Relaxed structures: Li2TeI6

One point defect at a time was put into a sheet of Li2TeI6: Li vacancy; Te vacancy; Li-on-Te antisite. The perfect cell has 63 atoms. Its lattice was held, and the atoms relaxed.

A sheet of Li2TeI6, relaxed in PBEsol:
63
Lattice="18.0048 -6.237 0 -3.601 18.7111 0 0 0 16.4657" pbc="T T F"
I 12.008 -4.158 6.54
I 8.4 -2.083 6.54
I 15.602 -2.083 6.54
I 4.799 0.004 6.54
I 12.001 0.004 6.54
I 1.205 2.079 6.54
I 8.407 2.079 6.54
I 15.609 2.079 6.54
I 4.799 4.154 6.54
I 12.001 4.154 6.54
I 1.198 6.241 6.54
I 8.4 6.241 6.54
I 15.602 6.241 6.54
I 4.806 8.316 6.54
I 12.008 8.316 6.54
I 1.198 10.391 6.54
I 8.4 10.391 6.54
I 4.799 12.478 6.54
I 12.001 12.478 6.54
I 1.205 14.553 6.54
I -2.403 16.628 6.54
Li 14.404 -4.158 8.237
Li 10.803 -2.079 8.228
Te 0 0 8.233
Te 7.202 0 8.233
Te 14.404 0 8.233
Li 3.601 2.079 8.237
Li 10.803 2.079 8.237
Li 0 4.158 8.228
Li 7.202 4.158 8.228
Li 14.404 4.158 8.228
Te 3.601 6.237 8.233
Te 10.803 6.237 8.233
Li 0 8.316 8.237
Li 7.202 8.316 8.237
Li 14.404 8.316 8.237
Li 3.601 10.395 8.228
Li 10.803 10.395 8.228
Te 0 12.474 8.233
Te 7.202 12.474 8.233
Li 3.601 14.553 8.237
Li 0 16.632 8.228
I 16.807 -4.154 9.925
I 13.199 -2.079 9.925
I 2.403 -0.004 9.925
I 9.605 -0.004 9.925
I 6.004 2.083 9.925
I 13.206 2.083 9.925
I 2.396 4.158 9.925
I 9.598 4.158 9.925
I -1.198 6.233 9.925
I 6.004 6.233 9.925
I 13.206 6.233 9.925
I 2.403 8.32 9.925
I 9.605 8.32 9.925
I -1.205 10.395 9.925
I 5.997 10.395 9.925
I 13.199 10.395 9.925
I 2.403 12.47 9.925
I 9.605 12.47 9.925
I -1.198 14.557 9.925
I 6.004 14.557 9.925
I 2.396 16.632 9.925

A neutral Li vacancy in a sheet of Li2TeI6, 63-atom cell, spin-polarized, relaxed in PBEsol:
62
Lattice="18.0048 -6.237 0 -3.601 18.7111 0 0 0 16.4657" pbc="T T F"
I 8.401 -2.084 6.544
I 15.562 -2.106 6.543
I 12.011 -0.005 6.535
I 1.244 2.056 6.543
I 8.41 2.076 6.538
I 15.622 2.062 6.529
I 4.778 4.151 6.529
I 12.003 4.152 6.529
I 8.397 6.241 6.529
I 1.198 6.287 6.543
I 4.793 8.312 6.535
I 12.009 8.318 6.529
I 8.396 10.39 6.538
I -2.402 12.482 6.538
I 4.797 12.478 6.544
I 12.008 12.498 6.529
I 1.205 14.555 6.544
I -2.4 16.642 6.535
I 12.016 -4.152 6.552
I 4.79 0.008 6.552
I 1.199 10.381 6.552
Li 10.822 -2.065 8.232
Te -0.001 0.048 8.235
Te 7.202 0.002 8.236
Te 14.446 -0.023 8.235
Li 10.822 2.064 8.224
Li 14.408 4.142 8.216
Li 7.186 4.163 8.216
Te 3.56 6.212 8.235
Te 10.803 6.237 8.218
Li 7.179 8.307 8.224
Li 14.408 8.34 8.224
Li 3.603 10.371 8.232
Li 10.815 10.407 8.216
Te -0.002 12.473 8.236
Te 7.204 12.472 8.236
Li 3.601 14.553 8.24
Li -0.022 16.642 8.232
Li 14.429 -4.149 8.257
Li 3.581 2.097 8.257
Li -0.005 8.29 8.257
I 16.796 -4.17 9.931
I 5.992 -2.075 9.928
I 13.205 -2.071 9.942
I 2.393 -0.003 9.942
I 9.607 -0.002 9.928
I 16.798 0.014 9.931
I 6.008 2.09 9.923
I 13.224 2.095 9.924
I 2.416 4.157 9.931
I 9.606 4.151 9.912
I 6.005 6.211 9.924
I 13.208 6.243 9.912
I 2.407 8.311 9.942
I 9.595 8.317 9.912
I -1.213 10.394 9.923
I 5.997 10.392 9.928
I 13.179 10.405 9.924
I 2.402 12.463 9.928
I 9.609 12.463 9.923
I -1.201 14.559 9.928
I 6.01 14.559 9.928

A neutral Te vacancy in a sheet of Li2TeI6, 63-atom cell, spin-polarized, relaxed in PBEsol:
62
Lattice="18.0048 -6.237 0 -3.601 18.7111 0 0 0 16.4657" pbc="T T F"
I 11.862 -4.102 6.512
I 15.539 -2.042 6.487
I 4.863 0.035 6.487
I 4.917 4.249 6.512
I 15.622 6.088 6.512
I 11.999 8.243 6.487
I 4.827 8.351 6.505
I 1.214 10.352 6.505
I 4.754 12.481 6.505
I 8.372 -2.078 6.551
I 11.981 0.033 6.556
I 8.438 2.078 6.556
I 15.614 2.054 6.551
I 11.981 4.124 6.556
I 1.222 6.14 6.555
I 8.414 6.26 6.551
I 8.471 10.464 6.555
I 1.102 14.58 6.555
I 1.452 1.808 6.984
I 12.107 12.829 6.984
I -2.765 16.547 6.984
Li 14.051 -3.978 8.237
Li 10.745 -2.053 8.248
Te 7.203 0.009 8.234
Te 14.391 -0.002 8.234
Li 3.929 2.291 8.237
Li -0.001 4.028 8.236
Li 14.406 4.097 8.248
Li 7.249 4.192 8.248
Te 10.806 6.228 8.234
Te 3.638 6.281 8.232
Li 14.42 7.923 8.237
Li 0.013 8.25 8.216
Li 7.248 8.362 8.216
Li 3.598 10.395 8.172
Li 10.911 10.461 8.236
Te 0.016 12.417 8.232
Te 7.141 12.486 8.232
Li 3.533 14.572 8.216
Li -0.116 16.694 8.236
Li 10.8 2.078 8.292
I 16.52 -4.448 9.508
I 2.288 0.388 9.508
I 13.592 10.295 9.508
I 5.892 -2.03 9.909
I 16.812 -0.118 9.909
I 6.04 6.302 9.927
I 2.404 8.346 9.897
I 9.697 8.383 9.909
I -1.167 10.326 9.927
I 5.97 10.385 9.897
I 2.421 12.453 9.897
I 5.921 14.555 9.927
I 13.096 -2.011 9.968
I 9.59 -0.022 9.955
I 6.111 2.135 9.968
I 13.224 2.081 9.955
I 2.488 4.247 9.984
I 9.586 4.177 9.955
I 13.193 6.111 9.968
I 9.477 12.506 9.984
I -1.17 14.43 9.984

A neutral Li-on-Te antisite in a sheet of Li2TeI6, 63-atom cell, spin-polarized, relaxed in PBEsol:
63
Lattice="18.0048 -6.237 0 -3.601 18.7111 0 0 0 16.4657" pbc="T T F"
I 1.133 1.925 6.413
I 12.171 12.493 6.413
I -2.501 16.767 6.413
I 12.08 -4.18 6.536
I 8.355 -2.095 6.546
I 12.023 -0.03 6.538
I 15.642 2.047 6.546
I 8.366 2.077 6.538
I 4.744 4.102 6.536
I 12.02 4.19 6.538
I 1.176 6.174 6.549
I 8.411 6.286 6.546
I 15.585 6.315 6.536
I 8.469 10.406 6.549
I 1.157 14.605 6.549
I 15.649 -2.155 6.555
I 4.713 -0.001 6.555
I 4.786 8.295 6.559
I 12.046 8.393 6.555
I 1.189 10.419 6.559
I 4.827 12.472 6.559
Li 14.635 -4.28 8.245
Li 10.82 -2.092 8.214
Li 0 0 8.233
Te 7.146 -0.003 8.246
Te 14.435 -0.046 8.246
Li 3.38 1.94 8.245
Li 10.803 2.079 8.202
Li 0.01 3.897 8.221
Li 7.182 4.15 8.214
Li 14.407 4.179 8.214
Te 3.576 6.187 8.219
Te 10.828 6.287 8.246
Li 14.394 8.577 8.245
Li 11.024 10.535 8.221
Te -0.031 12.52 8.219
Te 7.257 12.478 8.219
Li -0.231 16.754 8.221
Li -0.003 8.295 8.251
Li 7.222 8.324 8.251
Li 3.601 10.395 8.264
Li 3.584 14.566 8.251
I 13.246 -2.131 9.916
I 9.577 0.002 9.907
I 5.935 2.068 9.916
I 13.215 2.055 9.907
I 2.358 4.081 9.911
I 9.617 4.179 9.907
I -1.181 6.159 9.93
I 5.992 6.188 9.92
I 13.227 6.3 9.916
I 2.384 8.284 9.928
I 9.66 8.372 9.93
I -1.238 10.428 9.92
I 6.038 10.397 9.928
I 2.381 12.504 9.928
I 9.691 12.475 9.911
I -1.246 14.629 9.911
I 6.049 14.57 9.92
I 2.324 16.654 9.93
I 16.905 -4.293 10.052
I 2.233 -0.019 10.052
I 13.271 10.55 10.052
